Relaxed structures from a DFT study of Sn on Si's site at the stacking fault (4,1) on (0001) in SiC (P63mc); 4H polytype

They can include metastable forms, forms that only their symmetry keeps from distorting, and reference structures, such as a clean host or a free molecule. Many lattices were held, and may come from another functional. Learned potentials proposed many of the starting structures, and made any amorphous part.

A periodic cell with the fault and a point defect at one site (108 C, 107 Si and 1 Sn atoms), relaxed in r2SCAN:
216
Lattice="9.2277 -5.3276 0 0 10.6552 0 0 0 22.6585" pbc="T T T"
Si 4.614 -2.664 0.004
Si 7.69 -2.664 0.003
Si 0 0 0.004
Si 3.076 0 0.004
Si 6.152 0 0.004
Si 1.538 2.664 0.004
Si 4.614 2.664 0.004
Si 7.69 2.663 0.004
Si 0 5.327 0.004
Si 3.076 5.327 0.004
Si 6.152 5.328 0.004
Si 1.538 7.991 0.004
C 4.614 -2.664 1.895
C 7.69 -2.664 1.895
C 0 -0.001 1.895
C 3.076 -0.001 1.895
C 6.152 -0.001 1.895
C 1.538 2.663 1.895
C 4.614 2.663 1.895
C 7.69 2.663 1.895
C 0 5.327 1.895
C 3.076 5.327 1.895
C 6.152 5.327 1.895
C 1.538 7.991 1.895
Si 6.152 -3.553 2.517
Si 1.538 -0.888 2.517
Si 4.614 -0.888 2.517
Si 7.69 -0.888 2.517
Si 0 1.775 2.517
Si 3.076 1.775 2.517
Si 6.152 1.775 2.517
Si 1.538 4.439 2.517
Si 4.614 4.439 2.517
Si 7.69 4.439 2.517
Si 0 7.103 2.517
Si 3.077 7.103 2.517
C 1.538 -0.889 4.402
C 4.615 -0.889 4.403
C 7.691 -0.888 4.401
C 0 1.775 4.402
C 3.076 1.775 4.402
C 6.152 1.774 4.401
C 1.538 4.44 4.403
C 4.613 4.439 4.401
C 7.689 4.438 4.403
C -0.001 7.103 4.401
C 3.077 7.103 4.401
C 6.152 7.101 4.401
Si 7.69 -4.441 5.031
Si 3.076 -1.777 5.031
Si 6.155 -1.778 5.029
Si 1.538 0.887 5.032
Si 4.614 0.887 5.031
Si 7.69 0.887 5.033
Si 6.149 3.549 5.029
Si 0 3.551 5.031
Si 3.076 3.551 5.031
Si 1.538 6.218 5.029
Si 4.614 6.215 5.033
Si 0 8.879 5.031
C 3.077 -1.776 6.923
C 6.159 -1.781 6.917
C 1.538 0.887 6.925
C 4.614 0.886 6.923
C 7.69 0.887 6.926
C 6.145 3.547 6.917
C 0.002 3.551 6.923
C 3.075 3.551 6.923
C 9.227 3.552 6.923
C 1.538 6.223 6.917
C 4.614 6.215 6.926
C 7.69 6.213 6.923
Si 1.538 -0.889 7.547
Si 4.624 -0.895 7.535
Si 7.693 -0.89 7.548
Si 0 1.775 7.547
Si 3.076 1.775 7.548
Si 6.15 1.773 7.548
Si 4.611 4.438 7.548
Si 7.68 4.433 7.535
Si 1.538 4.45 7.535
Si 0 7.106 7.548
Si 3.077 7.106 7.548
Si 6.155 7.101 7.548
C 1.538 -0.887 9.438
C 4.635 -0.901 9.411
C 7.696 -0.89 9.436
C 0.002 1.774 9.438
C 3.074 1.774 9.438
C 6.147 1.77 9.436
C 9.226 1.782 9.436
C 4.608 4.437 9.436
C 7.668 4.427 9.411
C 1.538 4.464 9.411
C 3.078 7.109 9.436
C 6.157 7.098 9.436
Si 3.107 -0.019 10.032
Si 1.538 2.699 10.032
Si 9.197 5.309 10.032
Si 4.623 -2.669 10.061
Si 7.693 -2.666 10.065
Si 6.16 -0.006 10.061
Si 4.611 2.661 10.065
Si 7.682 2.659 10.061
Si 0.001 5.336 10.061
Si 3.075 5.336 10.061
Si 6.144 5.322 10.061
Si 1.538 7.994 10.065
C 3.24 -0.095 11.887
C 1.538 2.853 11.887
C 9.064 5.232 11.886
C 7.697 -2.668 11.956
C 6.182 -0.011 11.953
C 9.222 0.031 11.953
C 7.666 2.643 11.953
C 4.606 2.659 11.956
C 6.122 5.317 11.953
C 3.082 5.358 11.953
C 1.538 8 11.956
C 4.638 7.97 11.953
Si 6.161 -1.781 12.582
Si 9.215 -1.732 12.576
Sn 1.538 0.887 12.582
Si 4.659 0.876 12.576
Si 7.69 0.887 12.581
Si 6.143 3.546 12.582
Si 9.196 3.518 12.576
Si 3.089 3.596 12.576
Si 1.538 6.225 12.582
Si 4.614 6.215 12.581
Si 7.645 6.204 12.576
Si 3.108 8.846 12.576
C 7.691 -4.44 14.472
C 3.076 -1.775 14.472
C 6.153 -1.776 14.473
C 4.613 0.887 14.472
C 7.69 0.888 14.472
C 0.001 3.551 14.472
C 3.075 3.551 14.472
C 6.151 3.551 14.473
C 1.538 6.216 14.473
C 4.614 6.215 14.472
C 0 8.881 14.472
C 1.538 0.888 14.674
Si 6.151 -3.552 15.105
Si 9.211 -3.542 15.149
Si 4.615 -0.888 15.107
Si 7.69 -0.887 15.105
Si 3.092 1.785 15.149
Si 6.153 1.775 15.106
Si 1.538 4.44 15.106
Si 4.614 4.441 15.105
Si 7.689 4.439 15.106
Si -0.001 7.103 15.105
Si 3.077 7.103 15.105
Si 1.538 9.748 15.149
C 6.15 -3.551 16.999
C 9.213 -3.543 17.03
C 4.613 -0.887 17.001
C 7.689 -0.886 16.999
C 3.09 1.784 17.03
C 6.153 1.776 16.999
C 1.538 4.438 17.001
C 4.615 4.441 16.999
C 7.691 4.441 17.001
C 0 7.102 16.999
C 3.077 7.102 16.999
C 1.538 9.751 17.03
Si 6.152 -1.775 17.629
Si 9.225 -1.77 17.64
Si 1.538 0.888 17.634
Si 4.62 0.888 17.64
Si 7.69 0.888 17.629
Si 9.224 3.547 17.64
Si 3.079 3.557 17.64
Si 6.152 3.552 17.629
Si 1.538 6.215 17.629
Si 4.614 6.216 17.628
Si 7.683 6.215 17.64
Si 3.08 8.874 17.64
C 3.08 -1.777 19.529
C 6.153 -1.776 19.522
C 1.538 0.888 19.526
C 4.617 0.886 19.529
C 7.69 0.888 19.521
C 0 3.556 19.529
C 3.076 3.556 19.529
C 6.151 3.551 19.522
C 9.225 3.55 19.529
C 1.538 6.217 19.522
C 4.614 6.216 19.521
C 7.687 6.213 19.529
Si 6.151 -3.552 20.148
Si 1.538 -0.889 20.147
Si 7.689 -0.887 20.148
Si -0.001 1.776 20.147
Si 3.077 1.776 20.147
Si 6.153 1.776 20.148
Si 4.614 4.441 20.148
Si -0.001 7.103 20.148
Si 3.077 7.103 20.148
Si 4.616 -0.889 20.15
Si 1.538 4.443 20.15
Si 7.688 4.438 20.15
C 6.151 -3.552 22.033
C 1.538 -0.888 22.032
C 4.615 -0.888 22.034
C 7.689 -0.888 22.033
C 0 1.776 22.032
C 3.076 1.776 22.033
C 6.153 1.776 22.033
C 1.538 4.44 22.034
C 4.615 4.44 22.033
C 7.689 4.439 22.034
C 0 7.103 22.033
C 3.076 7.103 22.033

A periodic cell with the fault and a point defect at one site (108 C, 107 Si and 1 Sn atoms), relaxed in r2SCAN:
216
Lattice="9.2277 -5.3276 0 0 10.6552 0 0 0 22.6585" pbc="T T T"
Si 4.613 -2.664 0
Si 7.689 -2.664 0.001
Si -0.001 0 0.001
Si 3.075 0 0.001
Si 6.151 0 -0.002
Si 1.537 2.663 0.001
Si 4.613 2.663 0
Si 7.689 2.664 0.001
Si -0.001 5.327 0
Si 3.075 5.327 -0.002
Si 6.151 5.327 0.001
Si 1.537 7.991 0.001
C 4.614 -2.664 1.891
C 7.689 -2.664 1.892
C -0.001 0 1.893
C 3.075 0 1.892
C 6.151 0 1.887
C 1.537 2.664 1.892
C 4.613 2.663 1.891
C 7.689 2.663 1.892
C -0.001 5.328 1.891
C 3.075 5.327 1.887
C 6.151 5.327 1.892
C 1.537 7.991 1.892
Si 6.151 -3.552 2.514
Si 1.538 -0.888 2.515
Si 4.615 -0.888 2.511
Si 7.688 -0.887 2.511
Si -0.001 1.776 2.515
Si 3.075 1.775 2.514
Si 6.151 1.774 2.511
Si 1.539 4.441 2.511
Si 4.611 4.44 2.511
Si 7.689 4.439 2.515
Si -0.001 7.103 2.514
Si 3.076 7.101 2.511
C 6.152 -3.552 4.401
C 1.54 -0.889 4.402
C 4.618 -0.888 4.394
C 7.687 -0.884 4.394
C 0 1.778 4.402
C 3.075 1.775 4.401
C 6.149 1.772 4.394
C 1.54 4.443 4.394
C 4.609 4.44 4.394
C 7.687 4.438 4.402
C 0 7.104 4.401
C 3.078 7.099 4.394
Si 7.689 -4.44 5.031
Si 3.086 -1.782 5.018
Si 6.154 -1.776 5.029
Si 1.538 0.888 5.031
Si 4.612 0.885 5.029
Si 7.688 0.89 5.029
Si 6.141 3.546 5.018
Si 0 3.563 5.018
Si 3.073 3.552 5.029
Si 1.539 6.218 5.029
Si 4.615 6.213 5.029
Si 0 8.879 5.031
C 7.692 -4.441 6.927
C 3.098 -1.789 6.899
C 6.159 -1.777 6.923
C 1.536 0.887 6.927
C 4.609 0.882 6.923
C 7.687 0.894 6.923
C 6.13 3.539 6.899
C 0 3.577 6.899
C 3.069 3.551 6.923
C 1.541 6.222 6.923
C 4.618 6.21 6.923
C 0 8.881 6.927
Si 6.154 -3.553 7.55
Si 1.569 -0.906 7.518
Si 4.622 -0.893 7.547
Si 7.69 -0.878 7.547
Si 0 1.812 7.518
Si 3.073 1.774 7.55
Si 6.143 1.771 7.547
Si 1.537 4.449 7.547
Si 4.606 4.434 7.547
Si 7.658 4.421 7.518
Si 0 7.107 7.55
Si 3.085 7.099 7.547
C 6.159 -3.556 9.44
C 1.701 -0.982 9.372
C 4.644 -0.898 9.438
C 7.684 -0.857 9.438
C 3.068 1.772 9.44
C 6.128 1.755 9.438
C 0 1.965 9.372
C 7.527 4.345 9.372
C 4.584 4.429 9.438
C 1.544 4.471 9.438
C 0 7.112 9.44
C 3.1 7.083 9.438
Si 4.622 -2.669 10.068
Si 7.677 -2.62 10.062
Sn 0 0 10.071
Si 3.12 -0.011 10.062
Si 6.152 0 10.067
Si 7.658 2.631 10.062
Si 1.55 2.708 10.062
Si 4.605 2.659 10.068
Si 0 5.338 10.068
Si 3.076 5.328 10.067
Si 6.108 5.317 10.062
Si 1.569 7.958 10.062
C 4.614 -2.664 11.959
C 7.69 -2.665 11.958
C 3.075 0 11.958
C 6.152 0 11.96
C 1.537 2.663 11.958
C 4.613 2.664 11.959
C 7.69 2.665 11.958
C 0 5.328 11.959
C 3.076 5.328 11.96
C 6.153 5.328 11.958
C 1.537 7.992 11.958
C 0 0 12.163
Si 7.673 -4.43 12.631
Si 3.076 -1.776 12.586
Si 6.151 -1.775 12.587
Si 1.554 0.897 12.631
Si 4.614 0.889 12.587
Si 7.69 0.887 12.587
Si 0 3.552 12.586
Si 3.077 3.552 12.587
Si 6.151 3.552 12.586
Si 1.538 6.214 12.587
Si 4.613 6.216 12.587
Si 0 8.861 12.631
C 7.675 -4.431 14.507
C 3.075 -1.776 14.476
C 6.149 -1.776 14.476
C 1.552 0.896 14.507
C 4.615 0.89 14.476
C 7.69 0.886 14.477
C 0 3.551 14.476
C 3.078 3.552 14.476
C 6.152 3.552 14.476
C 1.537 6.214 14.476
C 4.612 6.217 14.477
C 0 8.862 14.507
Si 6.143 -3.547 15.122
Si 1.54 -0.889 15.117
Si 4.613 -0.886 15.107
Si 7.688 -0.89 15.107
Si 0 1.778 15.117
Si 3.084 1.781 15.121
Si 6.153 1.775 15.107
Si 1.539 4.438 15.107
Si 4.614 4.441 15.107
Si 7.687 4.438 15.117
Si 0 7.093 15.122
Si 3.074 7.103 15.107
C 6.146 -3.549 17.009
C 1.538 -0.889 17.006
C 4.613 -0.887 17
C 7.689 -0.889 16.999
C 0 1.777 17.006
C 3.081 1.779 17.009
C 6.153 1.776 16.999
C 1.538 4.438 16.999
C 4.614 4.441 16.999
C 7.689 4.439 17.006
C 0 7.097 17.009
C 3.074 7.103 17
Si 7.688 -4.439 17.632
Si 3.076 -1.776 17.63
Si 6.15 -1.774 17.631
Si 1.539 0.889 17.632
Si 4.616 0.888 17.631
Si 7.689 0.886 17.631
Si 0 3.552 17.63
Si 3.077 3.553 17.631
Si 6.151 3.551 17.63
Si 1.538 6.213 17.632
Si 4.611 6.216 17.631
Si 0 8.877 17.632
C 7.689 -4.44 19.522
C 3.076 -1.776 19.521
C 6.151 -1.775 19.522
C 1.538 0.888 19.522
C 4.614 0.887 19.522
C 7.688 0.887 19.522
C -0.001 3.552 19.521
C 3.075 3.552 19.522
C 6.151 3.551 19.521
C 1.538 6.215 19.522
C 4.612 6.215 19.522
C -0.001 8.879 19.522
Si 6.151 -3.552 20.144
Si 1.538 -0.888 20.145
Si 4.613 -0.888 20.145
Si 7.689 -0.888 20.145
Si -0.001 1.776 20.145
Si 3.076 1.776 20.144
Si 6.151 1.776 20.145
Si 1.537 4.439 20.145
Si 4.613 4.439 20.145
Si 7.689 4.439 20.145
Si -0.001 7.103 20.144
Si 3.075 7.103 20.145
C 6.151 -3.552 22.029
C 1.537 -0.888 22.03
C 4.613 -0.888 22.029
C 7.689 -0.889 22.029
C -0.001 1.775 22.03
C 3.075 1.776 22.029
C 6.151 1.776 22.029
C 1.537 4.439 22.029
C 4.614 4.439 22.029
C 7.689 4.439 22.03
C -0.001 7.103 22.029
C 3.075 7.104 22.029

A periodic cell with the fault and a point defect at one site (108 C, 107 Si and 1 Sn atoms), relaxed in r2SCAN:
216
Lattice="9.2277 -5.3276 0 0 10.6552 0 0 0 22.6585" pbc="T T T"
Si 7.688 -2.663 0.008
Si 0 -0.001 0.007
Si 3.076 -0.002 0.009
Si 6.152 -0.001 0.007
Si 9.226 0 0.008
Si 1.537 2.664 0.009
Si 4.615 2.664 0.009
Si 7.692 2.664 0.008
Si 3.076 5.327 0.007
Si 6.154 5.328 0.008
Si 1.538 7.988 0.008
Si 4.614 7.988 0.008
C 7.689 -2.664 1.899
C 0 -0.001 1.898
C 3.076 -0.001 1.899
C 6.152 -0.001 1.898
C 1.538 2.663 1.899
C 4.615 2.663 1.899
C 7.691 2.664 1.899
C -0.001 5.327 1.899
C 3.076 5.327 1.898
C 6.154 5.327 1.899
C 1.539 7.989 1.899
C 4.614 7.989 1.899
Si 6.152 -3.552 2.522
Si 4.615 -0.889 2.521
Si 7.689 -0.888 2.522
Si 0 1.775 2.521
Si 3.076 1.775 2.521
Si 6.153 1.775 2.521
Si 1.538 4.439 2.521
Si 4.615 4.439 2.521
Si 7.691 4.439 2.522
Si 0 7.103 2.522
Si 3.076 7.102 2.522
Si 1.538 9.766 2.521
C 6.153 -3.553 4.407
C 1.538 -0.889 4.405
C 4.615 -0.889 4.406
C 7.691 -0.889 4.406
C 0.001 1.775 4.406
C 3.077 1.775 4.406
C 6.153 1.775 4.405
C 1.539 4.439 4.405
C 4.615 4.439 4.405
C 7.691 4.439 4.407
C 0.001 7.103 4.407
C 3.077 7.103 4.406
Si 7.691 -4.44 5.036
Si 3.077 -1.776 5.034
Si 6.153 -1.777 5.036
Si 1.539 0.887 5.035
Si 4.615 0.887 5.035
Si 7.691 0.887 5.036
Si 0.002 3.551 5.034
Si 3.077 3.551 5.035
Si 6.152 3.551 5.034
Si 1.539 6.215 5.036
Si 4.615 6.215 5.036
Si 0.001 8.878 5.036
C 7.691 -4.441 6.927
C 3.077 -1.775 6.924
C 6.154 -1.777 6.927
C 1.539 0.887 6.926
C 4.615 0.887 6.926
C 7.691 0.887 6.927
C 6.151 3.55 6.924
C 0.003 3.55 6.924
C 3.077 3.551 6.926
C 1.539 6.216 6.927
C 4.615 6.215 6.927
C 0.001 8.878 6.927
Si 1.539 -0.888 7.549
Si 4.615 -0.888 7.549
Si 7.694 -0.89 7.547
Si 0.002 1.775 7.549
Si 3.077 1.775 7.55
Si 6.153 1.775 7.549
Si 1.539 4.439 7.549
Si 4.615 4.439 7.548
Si 7.688 4.437 7.547
Si 3.077 7.106 7.547
Si 6.153 -3.553 7.551
Si 0.001 7.103 7.551
C 6.153 -3.552 9.439
C 1.538 -0.887 9.434
C 4.616 -0.887 9.434
C 7.698 -0.893 9.43
C 0.002 1.774 9.434
C 3.077 1.775 9.436
C 6.152 1.774 9.434
C 1.541 4.439 9.434
C 4.613 4.439 9.434
C 7.684 4.435 9.43
C 0.001 7.103 9.439
C 3.077 7.111 9.43
Si 6.163 -0.006 10.049
Si 3.077 5.338 10.049
Si 9.219 5.321 10.049
Si 4.616 -2.661 10.062
Si 7.694 -2.666 10.062
Si 3.077 0 10.062
Si 1.539 2.663 10.062
Si 4.615 2.663 10.061
Si 7.688 2.661 10.062
Si 0.004 5.326 10.062
Si 6.15 5.326 10.062
Si 1.539 7.994 10.062
C 6.174 -0.013 11.925
C 9.207 5.315 11.925
C 3.077 5.352 11.925
C 4.616 -2.658 11.951
C 7.696 -2.669 11.951
C 3.077 0.002 11.952
C 1.541 2.662 11.952
C 4.613 2.662 11.952
C 7.686 2.658 11.951
C 0.008 5.325 11.951
C 6.146 5.325 11.951
C 1.537 7.998 11.951
Si 1.508 0.87 12.546
Si 4.646 0.87 12.546
Si 3.077 3.586 12.546
Si 3.077 -1.773 12.58
Si 6.162 -1.781 12.574
Si 7.699 0.882 12.574
Si 0.004 3.549 12.58
Si 6.149 3.549 12.58
Si 9.22 3.547 12.574
Si 1.54 6.225 12.574
Si 4.614 6.225 12.574
Si 7.683 6.209 12.574
C 1.375 0.793 14.4
C 4.778 0.793 14.4
C 3.076 3.74 14.4
C 3.076 -1.766 14.471
C 6.177 -1.797 14.465
C 7.721 0.876 14.465
C 0.01 3.546 14.471
C 6.143 3.546 14.471
C 9.203 3.53 14.465
C 1.533 6.247 14.465
C 4.62 6.247 14.465
C 7.66 6.203 14.465
Si 6.152 -3.552 15.098
Si 9.184 -3.567 15.094
Si 4.649 -0.919 15.094
Si 7.7 -0.894 15.1
Sn 3.076 1.775 15.102
Si 6.197 1.76 15.094
Si 7.68 4.433 15.1
Si 1.529 4.485 15.094
Si 4.624 4.485 15.094
Si 0.001 7.103 15.098
Si 3.077 7.115 15.1
Si 1.504 9.736 15.094
C 6.152 -3.552 16.995
C 1.536 -0.886 16.995
C 4.616 -0.886 16.995
C 7.692 -0.889 16.996
C 0.002 1.772 16.995
C 6.151 1.772 16.995
C 1.542 4.44 16.995
C 4.61 4.44 16.995
C 7.688 4.438 16.996
C 0 7.103 16.995
C 3.076 7.105 16.996
C 3.076 1.775 17.195
Si 3.076 -1.774 17.626
Si 6.154 -1.778 17.628
Si 7.692 0.886 17.628
Si 0.002 3.55 17.626
Si 6.15 3.55 17.626
Si 9.226 3.55 17.627
Si 1.538 6.217 17.628
Si 4.614 6.217 17.628
Si 7.688 6.214 17.627
Si 1.521 0.878 17.674
Si 4.631 0.877 17.674
Si 3.076 3.571 17.674
C 3.076 -1.774 19.522
C 6.153 -1.778 19.521
C 7.692 0.886 19.522
C 0.003 3.549 19.522
C 6.149 3.55 19.522
C 9.226 3.55 19.521
C 1.538 6.217 19.521
C 4.614 6.217 19.521
C 7.688 6.214 19.521
C 1.524 0.879 19.554
C 4.628 0.879 19.554
C 3.076 3.567 19.554
Si 6.152 -3.553 20.146
Si 7.691 -0.89 20.146
Si 7.688 4.438 20.146
Si 0 7.103 20.146
Si 3.076 7.104 20.146
Si 9.221 -3.553 20.158
Si 4.617 -0.894 20.158
Si 3.076 1.775 20.154
Si 6.159 1.775 20.158
Si 1.535 4.445 20.158
Si 4.617 4.445 20.158
Si 1.535 9.761 20.157
C 6.152 -3.552 22.033
C 9.224 -3.551 22.04
C 4.614 -0.893 22.04
C 7.689 -0.888 22.033
C 3.076 1.775 22.039
C 6.155 1.777 22.04
C 1.535 4.441 22.04
C 4.617 4.441 22.04
C 7.69 4.439 22.033
C 0 7.103 22.033
C 3.076 7.102 22.033
C 1.538 9.763 22.04

A periodic cell with the fault and a point defect at one site (108 C, 107 Si and 1 Sn atoms), relaxed in r2SCAN:
216
Lattice="9.2277 -5.3276 0 0 10.6552 0 0 0 22.6585" pbc="T T T"
Si 1.539 2.664 -0.002
C 7.687 -2.661 1.882
C 0.001 0 1.886
C 3.077 0 1.891
C 6.152 0 1.886
C 9.225 0.002 1.883
C 1.539 2.664 1.891
C 4.614 2.664 1.891
C 7.693 2.667 1.882
C 3.077 5.328 1.886
C 6.156 5.329 1.882
C 1.539 7.988 1.882
C 4.614 7.988 1.882
Si 6.152 -3.552 2.507
Si 9.222 -3.549 2.504
Si 4.615 -0.894 2.504
Si 7.689 -0.887 2.51
Si 3.076 1.776 2.522
Si 6.158 1.778 2.504
Si 1.534 4.444 2.504
Si 4.62 4.444 2.504
Si 7.692 4.441 2.51
Si 0.001 7.104 2.507
Si 3.076 7.102 2.51
Si 1.538 9.761 2.504
C 6.152 -3.552 4.393
C 9.215 -3.548 4.384
C 4.618 -0.901 4.384
C 7.69 -0.888 4.399
C 3.076 1.776 4.424
C 6.165 1.78 4.384
C 1.529 4.449 4.384
C 4.624 4.449 4.384
C 7.69 4.44 4.399
C 0 7.103 4.393
C 3.076 7.103 4.399
C 1.535 9.754 4.384
Si 3.076 -1.775 5.026
Si 6.157 -1.782 5.03
Si 1.506 0.869 5.002
Si 4.646 0.869 5.003
Si 7.697 0.887 5.029
Si 9.224 3.546 5.029
Si 0.001 3.551 5.025
Si 3.076 3.589 5.003
Si 6.151 3.551 5.026
Si 1.535 6.223 5.029
Si 4.617 6.222 5.029
Si 7.683 6.215 5.029
C 3.076 -1.767 6.923
C 6.174 -1.798 6.926
C 1.374 0.793 6.861
C 4.778 0.793 6.861
C 7.72 0.88 6.926
C 0.008 3.547 6.923
C 6.145 3.547 6.923
C 9.206 3.529 6.925
C 3.076 3.741 6.861
C 1.53 6.246 6.926
C 4.622 6.245 6.926
C 7.66 6.207 6.925
Si 9.184 -3.561 7.547
Si 4.644 -0.921 7.547
Si 6.196 1.766 7.547
Si 1.525 4.483 7.547
Si 4.628 4.482 7.547
Si 1.508 9.734 7.547
Si 6.152 -3.552 7.555
Si 7.697 -0.893 7.55
Sn 3.076 1.775 7.563
Si 7.683 4.435 7.55
Si 0 7.103 7.555
Si 3.076 7.112 7.55
C 6.152 -3.552 9.446
C 1.539 -0.888 9.443
C 4.613 -0.888 9.443
C 7.69 -0.889 9.441
C 0.001 1.776 9.443
C 6.151 1.776 9.443
C 1.538 4.439 9.443
C 4.614 4.439 9.443
C 7.689 4.439 9.441
C 0 7.103 9.446
C 3.076 7.104 9.441
C 3.076 1.775 9.653
Si 7.689 -2.663 10.072
Si -0.001 -0.001 10.07
Si 3.076 -0.02 10.119
Si 6.152 -0.001 10.07
Si 9.226 0 10.073
Si 1.52 2.674 10.119
Si 4.631 2.674 10.118
Si 7.69 2.664 10.072
Si 3.076 5.328 10.07
Si 6.153 5.328 10.072
Si 1.538 7.99 10.072
Si 4.613 7.99 10.072
C 7.688 -2.662 11.962
C 0.001 0 11.96
C 3.075 -0.018 11.995
C 6.15 0 11.96
C 9.225 0 11.962
C 1.522 2.672 11.995
C 4.629 2.672 11.995
C 7.691 2.665 11.962
C 3.076 5.326 11.96
C 6.154 5.327 11.962
C 1.538 7.989 11.962
C 4.612 7.989 11.962
Si 7.69 -4.438 12.586
Si 6.149 -1.776 12.586
Si 9.218 -1.771 12.603
Si 1.535 0.886 12.598
Si 4.616 0.886 12.598
Si 7.688 0.889 12.586
Si 3.076 3.554 12.598
Si 6.161 3.557 12.603
Si 1.537 6.213 12.587
Si 4.615 6.213 12.586
Si 0.002 8.879 12.587
Si 3.075 8.868 12.603
C 7.69 -4.439 14.474
C 6.15 -1.776 14.474
C 9.222 -1.773 14.485
C 1.536 0.887 14.482
C 4.614 0.887 14.482
C 7.689 0.889 14.474
C 3.075 3.553 14.482
C 6.157 3.555 14.485
C 1.537 6.214 14.474
C 4.614 6.214 14.474
C 0.001 8.88 14.474
C 3.075 8.873 14.485
Si 6.152 -3.552 15.104
Si 9.226 -3.55 15.109
Si 4.613 -0.89 15.109
Si 7.686 -0.886 15.109
Si 3.075 1.776 15.109
Si 6.153 1.777 15.108
Si 1.536 4.44 15.109
Si 4.615 4.44 15.109
Si 7.693 4.442 15.109
Si 0 7.103 15.104
Si 3.076 7.099 15.109
Si 1.538 9.765 15.109
C 6.152 -3.552 16.995
C 1.538 -0.888 16.999
C 4.613 -0.888 16.999
C 7.688 -0.887 16.999
C -0.001 1.776 16.999
C 3.076 1.776 16.999
C 6.152 1.776 16.998
C 1.537 4.44 16.999
C 4.614 4.44 16.998
C 7.691 4.441 16.999
C 0 7.104 16.996
C 3.076 7.101 16.999
Si 7.69 -4.439 17.626
Si 6.151 -1.776 17.626
Si 9.227 -1.775 17.626
Si 1.537 0.888 17.627
Si 4.614 0.888 17.627
Si 7.689 0.889 17.626
Si 3.076 3.552 17.627
Si 6.152 3.552 17.626
Si 1.537 6.215 17.626
Si 4.614 6.215 17.626
Si 0.001 8.879 17.626
Si 3.076 8.878 17.626
C 7.69 -4.439 19.516
C 3.076 -1.776 19.517
C 6.151 -1.776 19.516
C 1.538 0.888 19.517
C 4.614 0.888 19.517
C 7.69 0.889 19.516
C 0 3.552 19.517
C 3.076 3.552 19.518
C 6.152 3.552 19.516
C 1.538 6.215 19.516
C 4.614 6.215 19.516
C 0 8.879 19.516
Si 6.152 -3.552 20.138
Si 1.538 -0.888 20.14
Si 4.614 -0.888 20.14
Si 7.689 -0.887 20.138
Si 0 1.776 20.14
Si 3.076 1.776 20.141
Si 6.152 1.776 20.14
Si 1.538 4.44 20.14
Si 4.614 4.44 20.14
Si 7.69 4.44 20.138
Si 0 7.104 20.138
Si 3.076 7.103 20.138
C 6.152 -3.551 22.022
C 1.539 -0.888 22.025
C 4.614 -0.888 22.025
C 7.69 -0.887 22.022
C 0.001 1.777 22.025
C 3.076 1.776 22.026
C 6.152 1.777 22.025
C 1.538 4.44 22.025
C 4.615 4.44 22.025
C 7.691 4.44 22.022
C 0 7.104 22.022
C 3.076 7.103 22.022
Si 7.689 -2.662 22.652
Si 0 0 22.653
Si 3.076 0.001 22.656
Si 6.153 0 22.653
Si 9.227 0.001 22.652
Si 4.614 2.664 22.656
Si 7.692 2.665 22.652
Si 3.077 5.328 22.653
Si 6.154 5.329 22.651
Si 1.539 7.99 22.651
Si 4.614 7.99 22.651
